Relaxed structures from a DFT study of interstitial H near the interface of Al2O3 on As-terminated In0.5Ga0.5As(001)

They can include metastable forms and reference structures, such as a clean host or a free molecule. Learned potentials proposed many of the starting structures, and made any amorphous part.

A periodic cell (Al116As112Ga48H9In48O162, charge +1), relaxed in HSE06:
495
Lattice="11.849 11.7451 0 -11.849 11.7451 0 -0.5169 -0.4714 31.2563" pbc="T T T"
As 4.151 4.71 0.19
As -10.911 12.476 0.218
As 0.938 12.461 0.222
As -4.157 13.506 0.183
As 7.949 13.808 0.237
As 4.161 16.469 0.198
As -3.722 7.711 0.289
As -3.723 19.485 0.264
As -1.207 4.812 0.396
H 5.255 5.738 0.388
As -1.177 16.585 0.392
H 5.26 17.502 0.393
As 0.668 6.463 0.482
As 0.679 18.248 0.48
As -8.369 9.348 0.624
As 3.462 9.351 0.629
As 9.608 9.69 0.646
H -3.33 14.713 0.573
As -2.213 9.629 0.676
In -6.053 8.689 1.548
In 5.79 8.721 1.545
In 0.014 14.506 1.537
In -0.05 2.74 1.567
Ga -9.207 11.454 1.606
Ga 2.677 11.477 1.613
In 5.735 14.689 1.663
Ga 8.526 11.745 1.751
In -6.245 14.737 1.788
Ga 2.623 5.702 1.905
Ga -2.834 5.901 1.89
In -0.094 8.56 1.896
Ga 2.637 17.46 1.897
Ga -2.827 17.692 1.857
In -0.154 20.345 1.884
Ga -3.154 11.54 2.018
As 4.132 13.062 3.011
As -4.466 4.393 3.125
As -7.768 13.026 3.056
As 10.086 13.125 3.116
As -1.719 13.165 3.143
As -4.45 16.137 3.107
As 4.19 7.187 3.169
As 7.246 10.166 3.202
As 4.19 18.933 3.187
As 1.417 4.098 3.297
As -4.639 10.092 3.297
As 1.412 10.127 3.303
As 1.429 15.858 3.298
As 1.391 21.863 3.305
As -1.692 7.276 3.519
As -1.704 19.027 3.521
In 5.661 11.661 4.643
Ga -3.167 14.564 4.629
Ga 8.694 14.562 4.603
In 5.712 5.715 4.688
Ga 2.813 8.627 4.694
In -0.231 11.595 4.697
In 11.584 11.606 4.67
In -6.202 11.664 4.687
Ga -9.023 14.46 4.721
Ga 2.863 14.461 4.689
In 5.719 17.454 4.696
Ga 2.803 20.374 4.692
In -0.121 5.63 4.783
Ga -3.183 8.697 4.83
Ga 8.645 8.749 4.775
In -0.125 17.382 4.776
As 4.136 10.152 6.146
As -10.443 13.014 6.149
As 1.433 13.03 6.14
As -4.53 13.091 6.11
As 7.32 13.09 6.092
As -1.816 4.225 6.172
As 4.178 4.202 6.171
As -4.569 7.189 6.198
As 1.455 7.168 6.179
As -7.73 10.144 6.164
As -1.799 10.174 6.221
As 10.04 10.176 6.21
As 4.178 15.948 6.173
As -1.816 15.977 6.172
As 1.449 18.914 6.18
As -4.565 18.955 6.162
In -0.177 2.767 7.614
Ga -3.168 5.729 7.643
Ga 2.798 5.695 7.628
In -0.172 8.645 7.632
In 5.72 8.692 7.646
Ga -3.171 11.643 7.64
Ga 8.67 11.648 7.627
In -0.168 14.513 7.608
Ga 2.795 17.437 7.626
Ga -3.176 17.493 7.628
In -0.185 20.395 7.622
In -6.132 8.692 7.659
Ga -9.093 11.576 7.662
Ga 2.772 11.576 7.653
In -6.089 14.516 7.669
In 5.769 14.508 7.657
As -4.524 4.27 9.121
As 1.406 4.252 9.081
As -1.798 7.201 9.102
As 4.139 7.178 9.081
As -10.452 10.108 9.12
As 1.409 10.113 9.118
As -4.521 10.166 9.103
As 7.328 10.165 9.096
As -7.703 13.046 9.118
As 4.152 13.048 9.116
As -1.779 13.078 9.085
As 10.063 13.073 9.086
As -4.523 16.027 9.115
As 1.404 15.999 9.083
As -1.803 18.949 9.099
As 4.134 18.919 9.084
Ga -3.126 14.558 10.547
Ga -3.127 2.806 10.552
Ga 2.777 2.799 10.559
In -0.22 5.695 10.557
In 5.7 5.733 10.59
Ga 2.772 8.611 10.569
Ga -3.155 8.7 10.582
Ga 8.69 8.703 10.581
In -6.096 11.603 10.617
In -0.193 11.603 10.562
In 5.755 11.6 10.614
In 11.649 11.603 10.564
Ga 2.779 14.543 10.557
In -0.225 17.443 10.554
In 5.7 17.474 10.589
Ga 2.766 20.354 10.569
As -4.552 7.217 12.021
As 1.364 7.154 12.02
As -7.67 10.049 12.009
As 4.182 10.05 12.01
As -10.472 13.116 12.006
As -4.487 13.136 12.032
As 1.379 13.117 12.006
As 7.361 13.132 12.036
As 1.359 18.899 12.021
As -4.552 18.964 12.022
As -1.768 4.208 12.063
As 4.126 4.244 12.073
As -1.771 10.163 12.058
As 10.074 10.163 12.061
As -1.77 15.955 12.063
As 4.125 15.988 12.073
Ga -9.06 11.587 13.328
Ga 2.791 11.586 13.328
Ga -3.195 5.706 13.423
Ga -3.197 17.453 13.424
Ga 2.674 5.667 13.513
In -0.187 8.65 13.511
Ga -3.091 11.721 13.506
Ga 8.756 11.719 13.51
Ga 2.673 17.411 13.512
In -0.189 20.395 13.512
In -0.167 2.785 13.614
In -6.101 8.636 13.605
In 5.749 8.637 13.608
In -0.167 14.531 13.612
In -6.057 14.578 13.56
In 5.792 14.577 13.56
As -10.429 10.239 14.832
As 1.42 10.239 14.831
As -7.707 12.996 14.807
As 4.141 12.996 14.807
As -1.876 7.144 14.877
As -4.449 10.261 14.904
As 7.399 10.261 14.909
As -1.877 18.89 14.879
As 4.009 7.125 14.954
As 4.009 18.871 14.952
As -4.544 4.411 15.062
As -4.544 16.155 15.063
As -1.715 1.337 15.157
As 1.385 4.238 15.156
As -1.715 13.082 15.154
As 1.384 15.983 15.155
Ga -3.068 8.775 16.32
Ga 8.781 8.775 16.323
Ga -9.006 8.862 16.302
Ga 2.842 8.862 16.302
In -6.226 11.542 16.381
In 5.621 11.543 16.382
Ga -9.068 14.266 16.433
Ga 2.781 14.267 16.432
Ga -3.148 2.933 16.473
In -0.326 5.79 16.486
Ga -3.146 14.677 16.473
In -0.324 17.535 16.485
In 5.514 5.717 16.583
In -11.934 11.51 16.623
In -0.084 11.51 16.622
In 5.513 17.463 16.581
As -5.277 7.974 17.515
As 0.735 7.983 17.507
As 6.57 7.975 17.516
As 0.736 19.728 17.509
H -3.419 12.071 17.734
H 8.427 12.073 17.734
As -9.72 12.311 17.793
As 2.129 12.311 17.791
As -4.528 13.107 17.763
As 7.319 13.108 17.763
As -7.275 15.252 17.774
As 4.575 15.254 17.771
As -1.209 9.467 17.924
As -7.164 9.596 17.876
As 4.683 9.596 17.877
As -1.208 21.212 17.926
As -1.86 4.512 18.249
As -1.858 16.257 18.246
H 1.051 7.683 18.957
H 1.052 19.427 18.959
Al 3.009 3.962 19.445
Al 3.012 15.707 19.444
O -2.246 11.513 19.742
O 9.599 11.514 19.739
O 1.409 4.67 19.755
O -4.966 5.907 19.829
O 1.412 16.415 19.754
O -4.968 17.653 19.83
Al -0.165 3.753 19.863
Al -4.931 7.852 19.908
Al 6.916 7.852 19.908
Al -0.162 15.498 19.863
O -0.004 1.966 19.965
Al -3.212 5.72 19.974
O -0.002 13.711 19.963
Al -3.212 17.466 19.966
Al -10.282 12.799 20.084
Al 1.57 12.801 20.081
O -4.905 9.624 20.188
O 6.941 9.623 20.189
Al -4.378 13.493 20.186
Al 7.467 13.493 20.186
O -7.327 12.111 20.313
O 4.521 12.112 20.31
O -3.075 7.494 20.401
O -3.075 19.239 20.397
Al -1.45 1.058 20.496
O -2.716 2.342 20.519
Al -3.518 10.681 20.514
Al 8.328 10.681 20.512
Al -1.446 12.803 20.497
O -2.713 14.087 20.518
O 3.824 5.174 20.564
Al -6.224 10.83 20.609
Al 5.622 10.83 20.609
O 3.827 16.919 20.561
Al -7.338 13.725 20.746
Al 4.51 13.723 20.749
O -9.102 14.255 20.673
O 2.749 14.254 20.67
O -5.739 14.549 20.705
O 6.108 14.549 20.706
Al -6.369 5.756 20.878
Al 5.478 5.757 20.877
O -4.725 11.919 20.944
O 7.122 11.919 20.943
Al 2.132 5.849 21.044
Al 2.138 17.594 21.044
O -6.392 7.521 21.09
O 5.454 7.521 21.091
O -10.724 11.629 21.284
O 1.126 11.63 21.281
O 2.632 7.529 21.405
O 2.638 19.273 21.408
O -0.698 3.869 21.59
O -3.1 4.967 21.602
O 0.393 6.392 21.601
O -0.693 15.612 21.591
O -3.096 16.71 21.592
O 0.399 18.135 21.6
Al -2.013 8.259 21.661
Al -2.014 20.004 21.658
O -0.313 8.893 21.848
O -0.312 20.633 21.849
O -2.717 9.888 21.878
O 9.132 9.887 21.874
Al -2.51 3.33 22.011
Al -7.703 8.329 22.005
Al 4.14 8.331 22.002
O -7.113 10.047 22.008
O 4.73 10.048 22.006
Al -2.506 15.075 22.009
O -1.354 0.747 22.275
O -1.351 12.497 22.277
O -5.6 5.135 22.406
Al 1.079 7.857 22.386
Al 0.64 10.405 22.363
O -5.597 16.88 22.404
Al 1.083 19.6 22.387
Al 0.641 22.146 22.365
O 1.993 4.767 22.497
O -7.42 14.409 22.492
O 4.428 14.405 22.494
Al -5.66 15.078 22.456
Al 6.188 15.079 22.457
O 1.999 16.51 22.496
Al 0.196 4.989 22.627
O -4.046 14.304 22.644
O 7.801 14.301 22.646
Al 0.203 16.733 22.626
Al 2.716 3.193 22.695
Al 2.72 14.937 22.703
Al -3.918 5.901 22.917
Al -3.913 17.642 22.904
O -2.577 7.178 22.986
O -9.925 9.401 23.029
O 1.922 9.404 23.027
O -2.588 18.924 22.981
Al -2.116 10.866 23.217
Al 9.734 10.869 23.211
Al -0.428 1.852 23.317
O 1.246 2.431 23.286
Al -0.426 13.603 23.319
O 1.25 14.173 23.293
Al -7.051 10.99 23.568
Al 4.793 10.986 23.57
O -1.741 3.002 23.665
O -7.743 7.732 23.712
O 4.099 7.737 23.709
O -1.739 14.752 23.667
O -0.442 10.742 23.817
O -5.95 12.504 23.753
O 5.895 12.494 23.756
O -0.445 22.481 23.817
O -3.375 11.778 24.021
O 8.469 11.77 24.015
Al -4.371 13.239 24.012
Al 7.474 13.232 24.014
O 1.237 7.299 24.085
O -8.304 12.268 24.102
O 3.54 12.269 24.108
O 1.244 19.041 24.086
O -4.761 7.046 24.24
O -0.401 5.174 24.315
O -5.72 14.913 24.313
O 6.126 14.902 24.311
O -0.391 16.921 24.312
O -4.767 18.767 24.258
O -3.523 4.861 24.38
O -5.72 10.017 24.365
O 6.125 10.004 24.359
Al -7.21 13.7 24.419
Al 4.64 13.695 24.424
O -3.516 16.605 24.364
Al -9.267 8.572 24.548
Al 2.577 8.578 24.546
O -2.806 9.446 24.521
O 9.039 9.434 24.52
O 3.224 3.3 24.594
Al -3.047 7.724 24.621
O 3.228 15.046 24.6
Al -3.048 19.458 24.624
Al -6.46 7.184 24.778
Al 5.378 7.193 24.779
O -8.084 9.977 24.838
O 3.761 9.98 24.841
Al -1.884 4.287 24.887
Al 7.705 10.446 24.944
Al -1.879 16.047 24.881
O -0.016 1.408 24.992
Al -4.142 10.455 24.953
O -0.023 13.164 25
Al -5.167 4.646 25.089
Al -5.17 16.425 25.064
Al 1.538 2.4 25.18
O 5.093 5.487 25.244
Al 1.543 14.148 25.187
Al 0.825 6.082 25.316
O 5.11 17.226 25.255
Al 0.831 17.827 25.32
Al -11.972 11.472 25.388
Al -0.12 11.479 25.386
Al -8.827 11.458 25.649
Al 3.025 11.461 25.659
Al 3.591 4.615 25.783
O -3.941 13.429 25.805
O 7.903 13.417 25.805
Al 3.599 16.357 25.794
O 2.482 5.913 25.938
O -10.489 10.75 25.929
O 1.358 10.758 25.934
O 2.491 17.656 25.94
O -2.279 7.001 25.965
Al -6.538 9.849 25.976
Al 5.313 9.854 25.978
O -2.263 18.724 25.953
O 1.002 3.695 26.218
O -6.905 13.737 26.249
O 1.003 15.444 26.221
O -6.522 8.093 26.308
O 5.315 8.098 26.309
O 2.223 8.451 26.301
O -9.387 13.055 26.259
O 2.464 13.058 26.27
O 4.943 13.729 26.253
O 2.234 20.19 26.305
O -1.981 3.455 26.439
O -1.976 15.214 26.434
O -1.512 11.806 26.477
O 10.339 11.802 26.48
Al -2.322 1.671 26.597
O -4.747 10.253 26.59
O 7.104 10.25 26.582
Al -2.306 13.43 26.576
Al -5.29 14.128 26.721
Al 6.558 14.093 26.745
O -5.023 15.887 26.718
O 6.824 15.855 26.739
O 0.31 6.702 26.91
O -7.433 11.123 26.858
O 4.416 11.118 26.866
O 0.313 18.451 26.911
Al -1.242 7.552 27.234
Al -1.247 19.299 27.233
O -0.699 9.253 27.261
Al 1.141 9.568 27.332
O -0.692 20.998 27.259
Al 1.146 21.306 27.329
O 3.513 3.863 27.433
O 3.511 15.604 27.443
Al 2.159 7.007 27.451
Al -8.352 13.79 27.506
Al 3.508 13.785 27.521
Al 2.166 18.742 27.46
Al 1.112 3.657 27.957
Al -6.629 7.624 28.041
Al 5.208 7.635 28.042
Al -1.216 10.829 27.971
Al 10.637 10.828 27.979
Al 1.126 15.407 27.959
O 3.833 6.547 28.243
Al 7.698 10.028 28.241
O 3.845 18.283 28.25
Al -2.153 3.713 28.291
Al -5.086 4.849 28.337
Al -4.169 10.029 28.251
Al -2.147 15.478 28.276
Al -5.084 16.63 28.311
O -2.47 1.941 28.365
O -5.252 6.584 28.427
O 6.599 6.613 28.417
O -3.471 8.484 28.428
O 8.42 8.481 28.379
O -11.372 11.125 28.371
O 0.467 11.129 28.374
O -2.478 13.697 28.353
O -4.952 13.823 28.403
O 6.903 13.781 28.413
O 1.856 2.13 28.597
O 1.787 8.458 28.643
Al -7.097 11.235 28.613
Al 4.758 11.225 28.628
O 1.857 13.876 28.606
O 1.8 20.205 28.645
O -0.49 4.111 28.659
O 1.696 5.278 28.701
O -2.801 11.129 28.687
O 9.056 11.125 28.7
O -0.484 15.855 28.658
O -3.382 16.672 28.744
O 1.699 17.033 28.699
O -3.379 4.919 28.751
O -1.504 6.768 28.825
O -7.119 9.175 28.769
O 4.711 9.172 28.778
O -1.497 18.507 28.823
Al 3.603 4.908 28.942
O -7.396 13.104 28.88
O 4.458 13.087 28.888
O -5.298 11.219 28.989
O 6.555 11.183 28.992
Al 3.624 16.642 28.962
Al -3.408 6.861 29.092
Al -3.843 12.576 29.113
Al -3.395 18.622 29.091
O 2.985 11.047 29.178
O -8.852 11.051 29.18
Al 7.999 12.557 29.186
O 5.43 15.847 29.205
O -6.423 15.893 29.186
Al -0.075 5.737 29.316
Al -10.288 12.206 29.335
Al 1.561 12.207 29.336
Al -0.067 17.484 29.313
Al -8.767 9.287 29.57
Al 3.067 9.288 29.574
Al -6.21 14.164 29.633
Al 5.673 14.104 29.681
H -2.427 9.537 30.511
H -2.35 21.18 30.471

A periodic cell (Al116As112Ga48H9In48O162, net moment 1 μB), relaxed in HSE06:
495
Lattice="11.849 11.7451 0 -11.849 11.7451 0 -0.5169 -0.4714 31.2563" pbc="T T T"
As 4.043 4.798 0.137
As -10.88 12.441 0.237
As 0.959 12.443 0.236
As 7.955 13.791 0.236
As 4.177 16.45 0.198
As -3.68 7.664 0.294
As -3.7 19.46 0.28
As -1.217 4.758 0.393
H 5.233 5.718 0.362
As -3.771 13.159 0.359
As -1.145 16.545 0.415
H 5.283 17.477 0.386
As 0.643 6.413 0.48
As 0.7 18.221 0.492
As 3.48 9.329 0.612
As -8.309 9.356 0.632
As 9.631 9.669 0.648
As -2.123 9.533 0.684
H -2.914 14.322 0.806
In -6.032 14.58 1.348
In -5.987 8.694 1.55
In 5.806 8.689 1.536
In -0.023 2.71 1.563
Ga 2.695 11.444 1.613
Ga -9.123 11.475 1.619
In 0.028 14.46 1.595
In 5.749 14.663 1.669
Ga 8.545 11.721 1.754
Ga 2.615 5.718 1.902
Ga -2.815 5.859 1.897
In -0.043 8.503 1.913
Ga 2.67 17.447 1.906
Ga -2.815 17.632 1.872
In -0.122 20.329 1.882
Ga -2.999 11.471 2.001
As -7.627 13.076 2.932
As 4.151 13.033 3.017
As -4.449 16.023 2.989
As -4.451 4.364 3.135
As 10.109 13.101 3.117
As 4.22 7.161 3.172
As 7.264 10.138 3.198
As -1.604 13.077 3.243
As 4.23 18.93 3.177
As 1.445 4.079 3.285
As -4.543 10.07 3.292
As 1.455 10.083 3.318
As 1.469 15.845 3.309
As 1.436 21.854 3.285
As -1.664 7.23 3.528
As -1.678 19.003 3.506
In 5.688 11.633 4.643
In -6.151 11.662 4.604
Ga -8.932 14.435 4.636
Ga -3.127 14.526 4.582
Ga 8.718 14.535 4.604
In -6.076 17.373 4.602
Ga 2.861 8.597 4.703
In 11.623 11.58 4.658
Ga 2.898 14.443 4.698
In 5.742 17.444 4.697
Ga 2.837 20.366 4.681
In -0.091 5.591 4.787
Ga -3.152 8.665 4.829
Ga 8.672 8.718 4.765
In -0.139 11.545 4.772
In -0.098 17.369 4.773
As -7.676 10.148 6.123
As -10.378 13.004 6.096
As -4.494 13.064 6.084
As 7.345 13.064 6.095
As -7.626 15.921 6.136
As -4.544 18.9 6.121
As -1.789 4.192 6.178
As 1.488 7.137 6.178
As -4.534 7.161 6.205
As -1.762 10.128 6.239
As 4.172 10.128 6.159
As 10.069 10.153 6.198
As 1.502 13.011 6.182
As 4.211 15.933 6.179
As -1.795 15.953 6.151
As 1.483 18.902 6.172
In -0.125 2.73 7.584
Ga -3.14 5.7 7.645
Ga 2.841 5.66 7.606
In -0.137 8.607 7.64
In 5.761 8.643 7.622
In -6.104 8.684 7.635
Ga -9.053 11.562 7.626
Ga -3.142 11.621 7.621
Ga 8.702 11.621 7.62
In -6.052 14.488 7.638
In -0.147 14.496 7.592
Ga 2.82 17.423 7.621
Ga -3.146 17.469 7.606
In -0.156 20.377 7.612
Ga 2.826 11.554 7.68
In 5.798 14.488 7.657
As -4.496 4.247 9.126
As 1.44 4.224 9.066
As 4.17 7.15 9.072
As -1.769 7.171 9.11
As -10.416 10.097 9.099
As -4.494 10.147 9.094
As 1.442 10.087 9.122
As 7.356 10.131 9.083
As -7.672 13.03 9.101
As 4.195 13.031 9.136
As -1.753 13.058 9.075
As 10.101 13.052 9.072
As -4.496 16.004 9.098
As 1.427 15.98 9.077
As -1.778 18.929 9.087
As 4.162 18.911 9.072
Ga -3.093 2.781 10.544
In -0.187 5.662 10.549
Ga -9.042 14.521 10.547
Ga -3.102 14.539 10.534
In -0.202 17.425 10.545
In 5.731 5.706 10.578
Ga 2.805 8.584 10.563
Ga -3.131 8.681 10.573
Ga 8.719 8.68 10.572
In -12.017 11.58 10.551
In -6.072 11.585 10.602
In -0.168 11.584 10.552
In 5.795 11.568 10.613
Ga 2.801 14.527 10.554
In 5.723 17.46 10.578
Ga 2.791 20.342 10.555
As 1.389 7.131 12.015
As -4.531 7.201 12.015
As -7.648 10.037 12.001
As 4.208 10.029 12.009
As -10.449 13.099 11.999
As -4.466 13.12 12.024
As 1.399 13.1 12.002
As 7.392 13.11 12.034
As -4.529 18.944 12.016
As 1.381 18.885 12.011
As -1.743 4.186 12.062
As 4.149 4.226 12.067
As -1.75 10.148 12.052
As 10.1 10.145 12.053
As -1.75 15.939 12.056
As 4.145 15.977 12.068
Ga -9.039 11.571 13.322
Ga 2.812 11.569 13.321
Ga -3.175 5.689 13.415
Ga -3.176 17.435 13.42
Ga 2.696 5.647 13.509
In -0.165 8.632 13.499
Ga -3.072 11.706 13.498
Ga 8.784 11.701 13.508
In 5.811 14.559 13.549
Ga 2.689 17.397 13.506
In -0.168 20.376 13.505
In -0.145 2.764 13.612
In -6.082 8.622 13.595
In 5.772 8.616 13.603
In -0.151 14.515 13.607
In -6.036 14.561 13.553
As -10.415 10.226 14.826
As 1.436 10.225 14.824
As -7.691 12.984 14.804
As 4.156 12.983 14.804
As -1.86 7.132 14.869
As -4.433 10.249 14.898
As 7.421 10.244 14.905
As -1.859 18.874 14.877
As 4.025 18.858 14.945
As 4.027 7.109 14.952
As -4.531 4.397 15.054
As -4.529 16.141 15.061
As -1.698 1.324 15.16
As 1.401 4.224 15.155
As -1.703 13.071 15.153
As 1.396 15.969 15.153
Ga -8.991 8.849 16.291
Ga -3.053 8.763 16.314
Ga 8.799 8.759 16.323
Ga 2.858 8.85 16.295
In -6.212 11.529 16.374
In 5.64 11.53 16.373
Ga -9.052 14.253 16.432
Ga 2.792 14.252 16.431
Ga -3.137 2.925 16.471
In -0.313 5.779 16.481
Ga -3.136 14.666 16.476
In -0.314 17.519 16.49
In 5.53 5.704 16.582
In -11.919 11.495 16.621
In -0.072 11.498 16.614
In 5.527 17.453 16.576
As -5.267 7.968 17.513
As 0.746 7.975 17.503
As 6.585 7.963 17.516
As 0.751 19.715 17.503
H -3.413 12.065 17.744
H 8.433 12.071 17.741
As -9.71 12.3 17.795
As 2.131 12.301 17.797
As -4.523 13.099 17.765
As 7.323 13.106 17.761
As -7.267 15.245 17.778
As 4.571 15.255 17.776
As -1.199 9.458 17.92
As -7.158 9.587 17.867
As 4.697 9.587 17.87
As -1.192 21.197 17.927
As -1.863 4.519 18.247
As -1.862 16.258 18.259
H 1.061 7.675 18.953
H 1.072 19.419 18.953
Al 3.011 3.961 19.443
Al 3.003 15.711 19.446
O 1.41 4.669 19.746
O 9.602 11.51 19.735
O -4.971 5.919 19.835
O -2.25 11.521 19.752
O 1.402 16.419 19.762
O -4.968 17.647 19.835
Al -0.165 3.754 19.854
Al 6.919 7.848 19.911
Al -4.939 7.862 19.91
Al -0.172 15.503 19.879
O -0.006 1.966 19.956
Al -3.215 5.736 19.976
O -0.013 13.718 19.966
Al -3.216 17.458 19.991
Al -10.281 12.802 20.08
Al 1.556 12.805 20.084
O -4.912 9.634 20.193
O 6.943 9.622 20.187
Al -4.386 13.496 20.188
Al 7.461 13.495 20.186
O -7.328 12.115 20.313
O 4.522 12.112 20.314
O -3.082 7.51 20.404
O -3.077 19.234 20.409
Al -1.453 1.06 20.49
O -2.72 2.344 20.514
Al -3.525 10.691 20.522
Al 8.331 10.679 20.51
Al -1.455 12.812 20.512
O -2.727 14.094 20.535
O 3.822 5.176 20.56
Al -6.228 10.838 20.625
Al 5.624 10.83 20.608
O 3.817 16.927 20.561
Al 4.5 13.725 20.748
O -9.104 14.255 20.666
O 2.74 14.254 20.658
O 6.1 14.548 20.704
O -5.741 14.551 20.714
Al -7.342 13.728 20.753
Al -6.379 5.767 20.878
Al 5.476 5.755 20.881
O 7.124 11.918 20.939
Al 2.132 5.853 21.037
O -4.732 11.926 20.955
Al 2.126 17.599 21.047
O -6.406 7.532 21.089
O 5.454 7.521 21.086
O -10.722 11.632 21.282
O 1.099 11.639 21.286
O 2.634 7.535 21.397
O 2.625 19.279 21.408
O -0.703 3.874 21.578
O -3.101 4.979 21.602
O 0.394 6.399 21.579
O -0.703 15.61 21.61
O -3.112 16.709 21.623
O 0.385 18.138 21.609
Al -2.028 8.278 21.67
Al -2.015 19.998 21.667
O -0.326 8.899 21.844
O -0.316 20.639 21.85
O -2.729 9.909 21.893
O 9.13 9.884 21.874
Al -2.516 3.337 22.002
Al -7.717 8.337 22.009
Al 4.144 8.329 22
O 4.73 10.047 22.003
O -7.123 10.055 22.018
Al -2.525 15.071 22.036
O -1.354 0.747 22.267
O -1.369 12.519 22.294
O -5.608 5.14 22.4
Al 1.075 7.867 22.367
Al -11.211 10.407 22.364
Al 0.616 10.413 22.373
O -5.614 16.882 22.412
Al 1.074 19.604 22.392
O 1.985 4.769 22.489
O -7.427 14.41 22.494
O 4.416 14.419 22.488
Al -5.668 15.081 22.465
Al 6.18 15.084 22.453
O 1.993 16.526 22.504
Al 0.186 5.001 22.609
O 7.795 14.31 22.638
Al 0.193 16.738 22.641
Al 2.714 3.199 22.705
O -4.058 14.303 22.679
Al 2.716 14.957 22.72
Al -3.927 5.909 22.918
Al -3.934 17.649 22.936
O -2.596 7.196 22.989
O -9.93 9.406 23.029
O 1.908 9.413 23.021
O -2.574 18.916 22.992
Al -2.147 10.891 23.243
Al 9.73 10.864 23.213
Al -0.436 1.854 23.311
O 1.24 2.434 23.285
Al -0.435 13.624 23.328
O 1.241 14.199 23.292
Al -7.066 10.992 23.586
Al 4.786 10.996 23.562
O -1.748 3.005 23.654
O -7.759 7.736 23.714
O 4.101 7.731 23.706
O 5.887 12.509 23.737
O -1.753 14.766 23.692
O -0.469 10.745 23.826
O -5.969 12.498 23.792
O -0.446 22.489 23.815
O 8.465 11.779 24.005
Al 7.468 13.24 24.006
O 1.235 7.299 24.057
O -3.39 11.819 24.068
O -8.321 12.277 24.114
O 3.535 12.278 24.103
Al -4.413 13.27 24.078
O 1.23 19.05 24.092
O -4.781 7.052 24.232
O 7.086 7.074 24.227
O -0.423 5.188 24.289
O -5.734 14.896 24.32
O 6.119 14.909 24.305
O -0.404 16.928 24.328
O -3.533 4.866 24.378
O -5.737 10.013 24.375
O 6.123 10.03 24.355
Al 4.636 13.701 24.425
O -3.547 16.614 24.41
Al 2.571 8.578 24.536
O 9.044 9.45 24.515
O -2.84 9.471 24.522
Al -7.222 13.701 24.456
O 3.221 3.311 24.599
Al -3.08 7.749 24.619
Al -9.28 8.579 24.556
O 3.224 15.054 24.602
Al -3.045 19.473 24.624
Al -6.475 7.188 24.779
Al 5.388 7.186 24.772
O -8.102 9.982 24.847
O 3.755 9.984 24.828
Al -1.892 4.287 24.878
Al 7.704 10.457 24.943
Al -1.894 16.057 24.91
O -0.033 1.414 24.989
Al -4.17 10.481 24.972
O -0.009 13.163 24.99
Al -5.175 4.649 25.09
Al -5.177 16.359 25.13
Al 1.517 2.413 25.174
Al 1.537 14.151 25.191
O 5.115 5.481 25.271
Al 0.815 6.083 25.286
O 5.101 17.228 25.255
Al 0.818 17.841 25.331
Al -11.981 11.478 25.389
Al -0.137 11.491 25.393
Al -8.844 11.467 25.658
Al 3.017 11.464 25.654
Al 3.58 4.631 25.788
O 7.894 13.417 25.799
Al 3.59 16.364 25.801
O 2.474 5.932 25.905
O -10.501 10.756 25.936
O 1.346 10.774 25.933
O -4.02 13.407 25.905
O 2.479 17.661 25.945
O -2.327 7.028 25.969
Al -6.557 9.85 25.992
Al 5.31 9.86 25.966
O -2.268 18.735 25.957
O 0.966 3.723 26.187
O 4.941 13.732 26.249
O 0.994 15.443 26.227
O -6.54 8.09 26.308
O 5.316 8.106 26.292
O 2.205 8.468 26.288
O -9.411 13.071 26.253
O 2.465 13.063 26.268
O -6.924 13.769 26.293
O 2.221 20.195 26.312
O -1.991 3.457 26.43
O -1.524 11.837 26.488
O 10.327 11.8 26.477
O -2.01 15.208 26.456
Al -2.329 1.674 26.592
O 7.107 10.246 26.578
O -4.776 10.256 26.603
Al -2.364 13.43 26.625
Al 6.554 14.093 26.747
O 6.819 15.854 26.737
O -5.034 15.844 26.785
O 0.284 6.731 26.851
O -7.448 11.139 26.857
O 4.414 11.123 26.854
Al -5.333 14.092 26.901
O 0.303 18.459 26.921
Al -1.256 7.566 27.211
O -0.721 9.272 27.246
Al 1.122 9.583 27.323
Al -1.261 19.305 27.251
O -0.698 21.001 27.269
Al 1.138 21.312 27.342
O 3.423 3.889 27.436
Al 2.123 7.019 27.431
O 3.51 15.605 27.443
Al -8.406 13.818 27.514
Al 3.502 13.786 27.524
Al 2.155 18.748 27.47
Al 1.104 3.697 27.929
Al -6.637 7.623 28.044
Al 5.193 7.649 28.024
Al -1.24 10.839 27.976
Al 10.629 10.832 27.981
Al 1.108 15.402 27.965
O 3.805 6.584 28.201
Al 7.698 10.023 28.238
Al -2.158 3.714 28.288
Al -5.089 4.848 28.337
Al -4.199 10.046 28.265
Al -2.178 15.486 28.31
O 3.833 18.282 28.255
O -2.476 1.941 28.358
O -5.264 6.579 28.426
O 6.586 6.636 28.417
O 8.437 8.481 28.373
O -11.384 11.135 28.373
O 0.446 11.14 28.374
O -2.537 13.714 28.387
O 6.898 13.776 28.412
Al -5.117 16.648 28.352
O -3.515 8.498 28.453
O 1.806 2.149 28.585
O -0.499 4.127 28.648
O 1.759 8.473 28.63
Al 4.751 11.218 28.62
Al -7.122 11.272 28.615
O -5.014 13.874 28.624
O 1.849 13.876 28.607
O -3.382 4.921 28.744
O 1.647 5.355 28.65
O -2.825 11.137 28.678
O 9.051 11.125 28.702
O -0.502 15.852 28.659
O 1.689 17.023 28.705
O 1.795 20.21 28.655
O -1.514 6.787 28.805
O -7.126 9.178 28.755
O 4.699 9.185 28.761
O -3.408 16.689 28.775
O -1.501 18.5 28.837
Al 3.558 4.974 28.944
O -7.451 13.128 28.865
O 4.455 13.083 28.885
O -5.328 11.244 28.992
O 6.55 11.177 28.985
Al 3.616 16.638 28.965
Al -3.419 6.869 29.091
Al -3.402 18.628 29.107
O 2.972 11.047 29.161
O -8.87 11.055 29.175
Al -3.865 12.573 29.208
Al 7.992 12.553 29.186
O 5.429 15.841 29.202
O -6.519 15.966 29.152
Al -0.101 5.753 29.319
Al -10.304 12.22 29.341
Al 1.551 12.205 29.339
Al -0.075 17.473 29.331
Al -8.762 9.293 29.574
Al 3.051 9.288 29.559
Al 5.668 14.099 29.684
Al -6.398 14.256 29.752
H -2.36 9.464 30.521
H -2.336 21.161 30.471
